Relaxed structures: Fr2TlInCl6

In Fr2TlInCl6, every In atom was replaced by Sc or Ga. Each began in the structure of Fr2TlInCl6, and the atoms and the lattice relaxed within its symmetry.

Fr2TlInCl6 (Fm-3m), relaxed in PBEsol+SOC (our DFT code):
{"group": "Fm-3m", "cell": {"a": 10.99}, "sites": [["Cl", "24e", 0, 0, 0.2707], ["Fr", "8c", 0.25, 0.25, 0.25], ["In", "4b", 0, 0, 0.5], ["Tl", "4a", 0, 0, 0]]}

Fr2TlInCl6 (Fm-3m), relaxed in PBE0-1/3 (VASP):
{"group": "Fm-3m", "cell": {"a": 11.182}, "sites": [["Cl", "24e", 0, 0, 0.2748], ["Fr", "8c", 0.25, 0.25, 0.25], ["In", "4b", 0, 0, 0.5], ["Tl", "4a", 0, 0, 0]]}

Fr2TlScCl6 (Fm-3m), relaxed in PBEsol (VASP):
{"group": "Fm-3m", "cell": {"a": 10.959}, "sites": [["Cl", "24e", 0, 0, 0.2745], ["Fr", "8c", 0.25, 0.25, 0.25], ["Sc", "4b", 0, 0, 0.5], ["Tl", "4a", 0, 0, 0]]}

Fr2TlScCl6 (Fm-3m), relaxed in PBEsol+SOC (our DFT code):
{"group": "Fm-3m", "cell": {"a": 10.951}, "sites": [["Cl", "24e", 0, 0, 0.2745], ["Fr", "8c", 0.25, 0.25, 0.25], ["Sc", "4b", 0, 0, 0.5], ["Tl", "4a", 0, 0, 0]]}

Fr2TlScCl6 (Fm-3m), relaxed in r2SCAN+SOC (our DFT code):
{"group": "Fm-3m", "cell": {"a": 11.093}, "sites": [["Cl", "24e", 0, 0, 0.2755], ["Fr", "8c", 0.25, 0.25, 0.25], ["Sc", "4b", 0, 0, 0.5], ["Tl", "4a", 0, 0, 0]]}

Fr2TlScCl6 (Fm-3m), relaxed in HSE06 (our DFT code):
{"group": "Fm-3m", "cell": {"a": 11.197}, "sites": [["Cl", "24e", 0, 0, 0.2774], ["Fr", "8c", 0.25, 0.25, 0.25], ["Sc", "4b", 0, 0, 0.5], ["Tl", "4a", 0, 0, 0]]}

Fr2TlScCl6 (Fm-3m), relaxed in PBE0-1/3 (VASP):
{"group": "Fm-3m", "cell": {"a": 11.163}, "sites": [["Cl", "24e", 0, 0, 0.277], ["Fr", "8c", 0.25, 0.25, 0.25], ["Sc", "4b", 0, 0, 0.5], ["Tl", "4a", 0, 0, 0]]}

Fr2TlGaCl6 (Fm-3m), relaxed in PBEsol (VASP):
{"group": "Fm-3m", "cell": {"a": 10.726}, "sites": [["Cl", "24e", 0, 0, 0.2786], ["Fr", "8c", 0.25, 0.25, 0.25], ["Ga", "4b", 0, 0, 0.5], ["Tl", "4a", 0, 0, 0]]}

Fr2TlGaCl6 (Fm-3m), relaxed in PBEsol+SOC (our DFT code):
{"group": "Fm-3m", "cell": {"a": 10.722}, "sites": [["Cl", "24e", 0, 0, 0.2784], ["Fr", "8c", 0.25, 0.25, 0.25], ["Ga", "4b", 0, 0, 0.5], ["Tl", "4a", 0, 0, 0]]}

Fr2TlGaCl6 (Fm-3m), relaxed in r2SCAN+SOC (our DFT code):
{"group": "Fm-3m", "cell": {"a": 10.859}, "sites": [["Cl", "24e", 0, 0, 0.2805], ["Fr", "8c", 0.25, 0.25, 0.25], ["Ga", "4b", 0, 0, 0.5], ["Tl", "4a", 0, 0, 0]]}

Fr2TlGaCl6 (Fm-3m), relaxed in HSE06 (our DFT code):
{"group": "Fm-3m", "cell": {"a": 10.962}, "sites": [["Cl", "24e", 0, 0, 0.2824], ["Fr", "8c", 0.25, 0.25, 0.25], ["Ga", "4b", 0, 0, 0.5], ["Tl", "4a", 0, 0, 0]]}

Fr2TlGaCl6 (Fm-3m), relaxed in PBE0-1/3 (VASP):
{"group": "Fm-3m", "cell": {"a": 10.911}, "sites": [["Cl", "24e", 0, 0, 0.2824], ["Fr", "8c", 0.25, 0.25, 0.25], ["Ga", "4b", 0, 0, 0.5], ["Tl", "4a", 0, 0, 0]]}

Fr2TlGaCl6 (Fm-3m), held on the lattice of Fr2TlInCl6, relaxed in r2SCAN (our DFT code):
{"group": "Fm-3m", "cell": {"a": 11.137}, "sites": [["Cl", "24e", 0, 0, 0.2841], ["Fr", "8c", 0.25, 0.25, 0.25], ["Ga", "4b", 0, 0, 0.5], ["Tl", "4a", 0, 0, 0]]}

Fr2TlGaCl6 (Fm-3m), held on the lattice of Fr2TlInCl6, relaxed in PBEsol (VASP):
{"group": "Fm-3m", "cell": {"a": 10.997}, "sites": [["Cl", "24e", 0, 0, 0.282], ["Fr", "8c", 0.25, 0.25, 0.25], ["Ga", "4b", 0, 0, 0.5], ["Tl", "4a", 0, 0, 0]]}

Fr2TlGaCl6 (Fm-3m), held on the lattice of Fr2TlInCl6, relaxed in PBEsol+SOC (our DFT code):
{"group": "Fm-3m", "cell": {"a": 10.99}, "sites": [["Cl", "24e", 0, 0, 0.2818], ["Fr", "8c", 0.25, 0.25, 0.25], ["Ga", "4b", 0, 0, 0.5], ["Tl", "4a", 0, 0, 0]]}

Fr2TlGaCl6 (Fm-3m), held on the lattice of Fr2TlInCl6, relaxed in r2SCAN+SOC (our DFT code):
{"group": "Fm-3m", "cell": {"a": 11.125}, "sites": [["Cl", "24e", 0, 0, 0.2839], ["Fr", "8c", 0.25, 0.25, 0.25], ["Ga", "4b", 0, 0, 0.5], ["Tl", "4a", 0, 0, 0]]}

Fr2TlGaCl6 (Fm-3m), held on the lattice of Fr2TlInCl6, relaxed in HSE06 (our DFT code):
{"group": "Fm-3m", "cell": {"a": 11.229}, "sites": [["Cl", "24e", 0, 0, 0.286], ["Fr", "8c", 0.25, 0.25, 0.25], ["Ga", "4b", 0, 0, 0.5], ["Tl", "4a", 0, 0, 0]]}

Fr2TlGaCl6 (Fm-3m), held on the lattice of Fr2TlInCl6, relaxed in PBE0-1/3 (VASP):
{"group": "Fm-3m", "cell": {"a": 11.182}, "sites": [["Cl", "24e", 0, 0, 0.2861], ["Fr", "8c", 0.25, 0.25, 0.25], ["Ga", "4b", 0, 0, 0.5], ["Tl", "4a", 0, 0, 0]]}
